Relaxed structures: Cmcm Pd3S(001) on Pnma TiSi(001)

5 cells of Pd3S(001) on 4 of TiSi(001), with [100] along [010]; the film is strained by −1.5% and −3.0% in the plane and +5.0% along its normal. The learned potential PET-MAD placed the film on the substrate, for up to three pairs of terminations. DFT then relaxed up to 6 Å on each side of the interface, with the rest of the substrate held and the rest of the film rigid, and the same atoms of each slab alone.

The interface (60 Pd, 20 S, 40 Si and 40 Ti atoms), relaxed in r2SCAN+rVV10:
160
Lattice="-7.2539 0 0 -3.6269 -12.9997 0 0 0 38.4" pbc="T T F"
Si -8.162 -12.784 7.295
Si -4.535 -12.784 7.295
Si -8.162 -6.284 7.295
Si -4.535 -6.284 7.295
Ti -9.977 -11.092 7.393
Ti -6.35 -11.092 7.393
Ti -6.35 -4.592 7.393
Ti -2.723 -4.592 7.393
Si -8.163 -9.445 8.219
Si -4.536 -9.445 8.219
Si -4.536 -2.946 8.219
Si -0.909 -2.946 8.219
Ti -6.349 -7.617 8.455
Ti -2.722 -7.617 8.455
Ti -6.349 -1.117 8.455
Ti -2.722 -1.117 8.455
Ti -8.162 -11.836 9.742
Ti -4.535 -11.836 9.742
Ti -8.162 -5.337 9.742
Ti -4.535 -5.337 9.742
Si -9.975 -10.018 9.777
Si -6.348 -10.018 9.777
Si -6.348 -3.519 9.777
Si -2.721 -3.519 9.777
Ti -8.161 -8.597 10.902
Ti -4.534 -8.597 10.902
Si -6.348 -6.786 10.854
Si -2.721 -6.786 10.854
Ti -4.534 -2.097 10.902
Ti -0.907 -2.097 10.902
Si -6.348 -0.286 10.854
Si -2.721 -0.286 10.854
Ti -9.974 -10.892 12.19
Ti -6.347 -10.892 12.19
Ti -6.347 -4.393 12.19
Ti -2.72 -4.393 12.19
Si -8.161 -12.713 12.273
Si -4.534 -12.713 12.273
Si -8.161 -6.214 12.273
Si -4.534 -6.214 12.273
Si -8.161 -9.464 13.323
Si -4.534 -9.464 13.323
Si -4.534 -2.964 13.323
Si -0.907 -2.964 13.323
Ti -6.344 -7.656 13.39
Ti -2.72 -7.656 13.392
Ti -6.345 -1.151 13.401
Ti -2.717 -1.154 13.395
Ti -8.168 -11.86 14.689
Ti -4.539 -11.859 14.673
Ti -8.162 -5.364 14.678
Ti -4.537 -5.361 14.681
Si -9.976 -10.04 14.766
Si -6.348 -10.042 14.775
Si -6.349 -3.541 14.762
Si -2.72 -3.542 14.772
Si -6.344 -6.832 15.793
Si -2.731 -6.828 15.795
Si -6.344 -0.311 15.81
Si -2.73 -0.314 15.796
Ti -0.909 -2.122 15.948
Ti -8.168 -8.666 16.002
Ti -4.534 -8.657 15.997
Ti -4.536 -2.149 15.978
Si -4.545 -12.71 17.12
Si -8.166 -6.268 17.131
Ti -6.333 -4.377 17.149
Si -8.151 -12.766 17.175
Ti -9.953 -10.882 17.172
Ti -6.366 -10.876 17.201
Si -4.536 -6.25 17.166
Ti -2.74 -4.398 17.181
Ti -6.34 -7.683 18.371
Ti -2.731 -7.623 18.405
Si -0.905 -3.019 18.364
Ti -6.413 -1.083 18.444
Ti -2.677 -1.088 18.428
Si -8.198 -9.511 18.524
Si -4.534 -9.545 18.485
Si -4.556 -3.001 18.481
Pd -7.972 -5.433 19.213
Pd -8.289 -11.904 19.289
Pd -4.393 -11.92 19.257
Pd -4.61 -5.48 19.316
Pd -2.668 -3.449 19.852
Pd -6.316 -10.066 19.981
Pd -6.417 -3.332 19.991
Pd -2.813 -9.844 20.112
Pd -4.478 -1.439 20.395
Pd -8.01 -7.979 20.555
S -7.485 -0.874 20.659
S -3.033 -7.444 20.789
Pd -5.392 -7.721 20.985
S -6.461 -5.562 21.208
Pd -5.967 -12.89 21.254
S -7.595 -11.332 21.597
Pd -1.785 -5.628 21.643
Pd -9.623 -12.451 21.668
Pd -4.526 -4.16 21.847
Pd -4.511 -10.655 22.128
S -2.314 -3.361 22.134
Pd -7.156 -9.405 22.747
Pd -7.247 -3.997 22.847
Pd -3.817 -6.641 22.932
Pd -3.63 -1.619 22.934
Pd -8.741 -11.108 24.329
S -3.673 -10.383 24.293
Pd -5.874 -0.662 24.341
Pd -1.407 -0.644 24.314
Pd -9.525 -8.525 24.402
S -7.308 -7.79 24.384
S -7.286 -12.93 24.544
Pd -5.058 -8.531 24.482
Pd -8.72 -5.934 24.468
Pd -5.949 -5.923 24.532
Pd -5.094 -3.319 24.537
S -7.255 -2.444 24.534
Pd -5.886 -11.117 24.603
S -3.708 -5.135 24.621
Pd -2.203 -3.318 24.618
Pd -3.676 -11.957 26.119
Pd -7.303 -9.357 26.119
Pd -3.676 -6.757 26.119
Pd -7.302 -4.157 26.119
Pd -3.676 -1.557 26.119
Pd -8.69 -12.767 27.775
Pd -5.911 -12.768 27.767
S -7.298 -10.941 27.759
Pd -9.538 -10.168 27.767
Pd -5.064 -10.167 27.775
S -3.671 -8.341 27.759
Pd -8.69 -7.567 27.775
Pd -5.911 -7.568 27.767
S -7.298 -5.742 27.759
Pd -5.064 -4.967 27.775
Pd -2.284 -4.968 27.767
S -3.671 -3.142 27.759
Pd -5.911 -2.368 27.767
Pd -1.437 -2.367 27.775
S -7.298 -0.542 27.759
Pd -3.674 -11.977 29.426
Pd -7.301 -9.377 29.426
Pd -3.674 -6.777 29.426
Pd -7.301 -4.177 29.426
Pd -3.674 -1.577 29.426
Pd -8.693 -11.228 30.941
Pd -5.906 -11.229 30.943
Pd -9.533 -8.629 30.943
Pd -5.066 -8.628 30.941
Pd -8.693 -6.028 30.941
Pd -5.906 -6.029 30.943
Pd -5.066 -3.428 30.941
Pd -2.279 -3.429 30.943
Pd -5.906 -0.83 30.943
Pd -1.439 -0.828 30.941
S -3.676 -10.453 31.166
S -7.303 -7.853 31.166
S -3.676 -5.253 31.166
S -7.303 -2.653 31.166
S -3.676 -0.053 31.166

The strained slab of Cmcm Pd3S(001) alone (60 Pd and 20 S atoms), relaxed in r2SCAN+rVV10:
80
Lattice="-7.2539 0 0 -3.6269 -12.9997 0 0 0 25.6" pbc="T T F"
S -7.149 -1.593 6.641
Pd -7.844 -12.742 6.99
Pd -2.087 -1.681 7.401
Pd -7.399 -3.7 7.54
Pd -10.747 -12.606 7.703
Pd -5.081 -10.233 7.689
S -3.627 -8.377 7.665
Pd -9.415 -10.231 7.826
S -7.237 -10.852 8.145
Pd -5.482 -1.766 8.269
Pd -5.664 -7.521 8.497
S -3.585 -3.039 8.473
Pd -8.912 -7.51 8.611
S -7.267 -5.85 8.562
Pd -5.035 -4.785 8.656
Pd -2.275 -4.819 8.924
Pd -5.9 -12.489 8.994
Pd -8.545 -12.241 9.546
Pd -0.585 -1.612 9.689
Pd -3.756 -9.243 9.836
Pd -7.293 -9.376 9.947
Pd -3.759 -6.605 10.329
Pd -7.2 -4.29 10.293
Pd -3.586 -1.571 10.256
Pd -3.747 -11.99 10.38
Pd -5.973 -11.107 11.765
S -7.318 -7.839 11.759
Pd -8.724 -5.95 11.849
S -7.306 -2.577 11.843
S -7.333 -12.964 11.916
S -3.705 -10.344 11.937
Pd -5.074 -3.325 11.905
Pd -2.26 -3.337 11.908
Pd -5.916 -0.742 11.901
Pd -8.719 -11.09 12.02
Pd -9.525 -8.512 12.007
Pd -5.932 -5.955 12.014
S -3.691 -5.132 11.983
Pd -5.126 -8.546 12.081
Pd -1.484 -0.718 12.142
Pd -3.696 -11.945 13.577
Pd -7.322 -9.346 13.577
Pd -3.696 -6.746 13.577
Pd -7.322 -4.146 13.577
Pd -3.696 -1.546 13.577
Pd -8.71 -12.756 15.234
Pd -5.931 -12.757 15.225
S -7.318 -10.93 15.217
Pd -9.558 -10.157 15.225
Pd -5.084 -10.156 15.234
S -3.691 -8.33 15.217
Pd -8.71 -7.556 15.234
Pd -5.931 -7.557 15.225
S -7.318 -5.731 15.217
Pd -5.083 -4.956 15.234
Pd -2.304 -4.957 15.225
S -3.691 -3.131 15.217
Pd -5.931 -2.357 15.225
Pd -1.457 -2.356 15.234
S -7.318 -0.531 15.217
Pd -3.694 -11.966 16.884
Pd -7.321 -9.366 16.884
Pd -3.694 -6.766 16.884
Pd -7.321 -4.166 16.884
Pd -3.694 -1.566 16.884
Pd -8.713 -11.217 18.399
Pd -5.926 -11.218 18.401
Pd -9.553 -8.618 18.401
Pd -5.086 -8.617 18.399
Pd -8.713 -6.017 18.399
Pd -5.926 -6.018 18.401
Pd -5.086 -3.417 18.399
Pd -2.299 -3.418 18.401
Pd -5.926 -0.818 18.401
Pd -1.459 -0.817 18.399
S -3.696 -10.441 18.625
S -7.323 -7.841 18.625
S -3.696 -5.242 18.625
S -7.323 -2.642 18.625
S -3.696 -0.042 18.625

The interface (60 Pd, 20 S, 40 Si and 40 Ti atoms), relaxed in r2SCAN+rVV10:
160
Lattice="-7.2539 0 0 -3.6269 -12.9997 0 0 0 38.4" pbc="T T F"
Si -8.162 -12.784 6.92
Si -4.535 -12.784 6.92
Si -8.162 -6.284 6.92
Si -4.535 -6.284 6.92
Ti -9.977 -11.092 7.019
Ti -6.35 -11.092 7.019
Ti -6.35 -4.592 7.019
Ti -2.723 -4.592 7.019
Si -8.163 -9.445 7.845
Si -4.536 -9.445 7.845
Si -4.536 -2.946 7.845
Si -0.909 -2.946 7.845
Ti -6.349 -7.617 8.08
Ti -2.722 -7.617 8.08
Ti -6.349 -1.117 8.08
Ti -2.722 -1.117 8.08
Ti -8.162 -11.836 9.368
Ti -4.535 -11.836 9.368
Si -9.975 -10.018 9.403
Si -6.348 -10.018 9.403
Ti -8.162 -5.337 9.368
Ti -4.535 -5.337 9.368
Si -6.348 -3.519 9.403
Si -2.721 -3.519 9.403
Ti -8.161 -8.597 10.528
Ti -4.534 -8.597 10.528
Si -6.348 -6.786 10.479
Si -2.721 -6.786 10.479
Ti -4.534 -2.097 10.528
Ti -0.907 -2.097 10.528
Si -6.348 -0.286 10.479
Si -2.721 -0.286 10.479
Ti -9.974 -10.892 11.816
Ti -6.347 -10.892 11.816
Ti -6.347 -4.393 11.816
Ti -2.72 -4.393 11.816
Si -8.161 -12.713 11.899
Si -4.534 -12.713 11.899
Si -8.161 -6.214 11.899
Si -4.534 -6.214 11.899
Si -8.161 -9.464 12.949
Si -4.534 -9.464 12.949
Si -4.534 -2.964 12.949
Si -0.907 -2.964 12.949
Ti -6.346 -7.663 13.009
Ti -2.719 -7.663 13.002
Ti -6.346 -1.131 13.053
Ti -2.719 -1.126 13.067
Ti -8.154 -5.34 14.299
Ti -4.546 -5.34 14.299
Ti -8.168 -11.874 14.361
Ti -4.53 -11.874 14.36
Si -9.975 -10.057 14.406
Si -6.348 -10.066 14.419
Si -6.348 -3.512 14.378
Si -2.721 -3.526 14.38
Si -6.348 -6.806 15.395
Si -2.721 -6.791 15.378
Ti -8.168 -8.607 15.507
Ti -4.527 -8.607 15.506
Ti -4.525 -2.099 15.545
Ti -0.917 -2.099 15.547
Si -6.349 -0.285 15.515
Si -2.721 -0.262 15.546
Ti -6.345 -4.394 16.72
Ti -2.719 -4.429 16.737
Si -8.148 -6.245 16.771
Si -4.548 -6.243 16.769
Ti -6.348 -10.86 16.886
Ti -9.972 -10.843 16.855
Si -8.181 -12.717 17.044
Si -4.512 -12.714 17.045
Ti -2.724 -7.606 17.902
Si -4.506 -3.1 17.946
Si -0.931 -3.103 17.947
Si -8.169 -9.383 17.966
Si -4.526 -9.387 17.964
Ti -6.346 -7.608 18.033
Ti -6.347 -1.323 18.052
Ti -2.718 -1.201 18.133
Pd -8.128 -5.379 18.923
Pd -4.565 -5.378 18.923
S -6.348 -12.574 19.936
Pd -7.803 -10.651 19.888
Pd -4.898 -10.65 19.888
Pd -8.501 -7.968 20.093
Pd -4.194 -7.969 20.095
Pd -4.941 -0.241 20.193
Pd -0.5 -0.238 20.192
S -6.344 -6.826 20.262
S -2.721 -4.781 20.345
Pd -4.136 -2.909 20.289
Pd -1.305 -2.912 20.29
S -6.349 -2.063 20.295
S -9.975 -9.842 20.47
Pd -6.348 -8.867 21.689
Pd -2.719 -6.414 21.837
Pd -6.346 -3.829 21.786
Pd -2.718 -1.096 21.782
Pd -9.973 -11.565 21.884
S -6.346 -10.519 23.317
Pd -7.745 -12.38 23.446
Pd -4.947 -12.38 23.448
Pd -8.539 -9.785 23.437
Pd -4.155 -9.783 23.436
Pd -4.13 -4.602 23.425
Pd -1.308 -4.602 23.417
S -2.718 -2.741 23.41
Pd -7.766 -1.996 23.426
Pd -4.926 -1.999 23.416
S -2.719 -7.992 23.477
Pd -7.746 -7.193 23.466
Pd -4.947 -7.195 23.46
S -6.346 -5.375 23.452
S -6.345 -0.197 23.481
Pd -9.976 -11.563 25.065
Pd -6.349 -8.963 25.065
Pd -2.722 -6.363 25.065
Pd -6.349 -3.763 25.065
Pd -2.722 -1.163 25.065
S -6.346 -12.569 26.704
Pd -7.74 -10.747 26.714
Pd -4.956 -10.746 26.71
S -9.973 -9.969 26.704
Pd -8.583 -8.147 26.71
Pd -4.114 -8.147 26.714
S -6.346 -7.369 26.704
Pd -7.74 -5.547 26.714
Pd -4.956 -5.547 26.71
S -2.719 -4.769 26.704
Pd -4.114 -2.947 26.714
Pd -1.329 -2.947 26.71
S -6.346 -2.169 26.704
Pd -4.956 -0.347 26.71
Pd -0.487 -0.347 26.714
Pd -9.977 -11.552 28.357
Pd -6.35 -8.953 28.357
Pd -2.723 -6.353 28.357
Pd -6.35 -3.753 28.357
Pd -2.723 -1.153 28.357
Pd -7.743 -12.327 29.963
Pd -4.955 -12.328 29.969
Pd -8.582 -9.728 29.969
Pd -4.116 -9.727 29.963
Pd -7.743 -7.127 29.963
Pd -4.955 -7.128 29.969
Pd -4.116 -4.527 29.963
Pd -1.328 -4.528 29.969
Pd -7.743 -1.927 29.963
Pd -4.955 -1.928 29.969
S -6.347 -10.525 30.05
S -2.72 -7.925 30.05
S -6.347 -5.325 30.05
S -2.72 -2.726 30.05
S -6.347 -0.126 30.05
Pd -9.978 -11.487 31.537
Pd -6.351 -8.887 31.537
Pd -2.725 -6.287 31.537
Pd -6.351 -3.687 31.537
Pd -2.725 -1.087 31.537

The strained slab of Cmcm Pd3S(001) alone (60 Pd and 20 S atoms), relaxed in r2SCAN+rVV10:
80
Lattice="-7.2539 0 0 -3.6269 -12.9997 0 0 0 25.6" pbc="T T F"
S -6.347 -12.783 6.987
S -9.974 -10.183 6.987
S -6.347 -7.583 6.987
S -2.72 -4.983 6.988
S -6.347 -2.384 6.988
Pd -7.744 -10.976 7.393
Pd -4.953 -10.975 7.396
Pd -8.58 -8.376 7.397
Pd -4.116 -8.376 7.393
Pd -7.743 -5.776 7.391
Pd -4.953 -5.776 7.399
Pd -4.117 -3.177 7.395
Pd -1.326 -3.175 7.395
Pd -4.953 -0.577 7.399
Pd -0.489 -0.576 7.39
Pd -9.977 -11.67 8.813
Pd -6.348 -9.07 8.814
Pd -2.721 -6.47 8.814
Pd -6.35 -3.87 8.814
Pd -2.72 -1.27 8.813
Pd -7.748 -12.446 10.395
Pd -4.951 -12.445 10.386
Pd -8.578 -9.846 10.385
Pd -4.121 -9.846 10.396
Pd -7.748 -7.246 10.396
Pd -4.951 -7.245 10.385
Pd -4.122 -4.646 10.395
Pd -1.324 -4.646 10.386
Pd -7.748 -2.046 10.397
Pd -4.951 -2.046 10.384
S -6.349 -10.606 10.5
S -2.722 -8.007 10.5
S -6.349 -5.407 10.5
S -2.722 -2.807 10.499
S -6.349 -0.207 10.499
Pd -9.975 -11.579 12.092
Pd -6.348 -8.979 12.092
Pd -2.721 -6.379 12.092
Pd -6.348 -3.779 12.092
Pd -2.721 -1.179 12.092
S -6.345 -12.585 13.731
Pd -7.74 -10.763 13.741
Pd -4.955 -10.762 13.738
S -9.972 -9.985 13.731
Pd -8.582 -8.163 13.738
Pd -4.113 -8.163 13.741
S -6.345 -7.385 13.731
Pd -7.74 -5.563 13.741
Pd -4.955 -5.563 13.738
S -2.718 -4.785 13.731
Pd -4.113 -2.963 13.741
Pd -1.328 -2.963 13.738
S -6.345 -2.185 13.731
Pd -4.955 -0.363 13.738
Pd -0.486 -0.363 13.741
Pd -9.976 -11.568 15.384
Pd -6.349 -8.969 15.384
Pd -2.722 -6.369 15.384
Pd -6.349 -3.769 15.384
Pd -2.722 -1.169 15.384
Pd -7.742 -12.343 16.99
Pd -4.954 -12.344 16.996
Pd -8.581 -9.744 16.996
Pd -4.115 -9.743 16.99
Pd -7.742 -7.143 16.99
Pd -4.954 -7.144 16.996
Pd -4.115 -4.543 16.99
Pd -1.327 -4.544 16.996
Pd -7.742 -1.943 16.99
Pd -4.954 -1.944 16.996
S -6.346 -10.541 17.078
S -2.719 -7.941 17.078
S -6.346 -5.341 17.078
S -2.719 -2.742 17.078
S -6.346 -0.142 17.078
Pd -9.978 -11.503 18.565
Pd -6.351 -8.903 18.565
Pd -2.724 -6.303 18.565
Pd -6.351 -3.703 18.565
Pd -2.724 -1.103 18.565
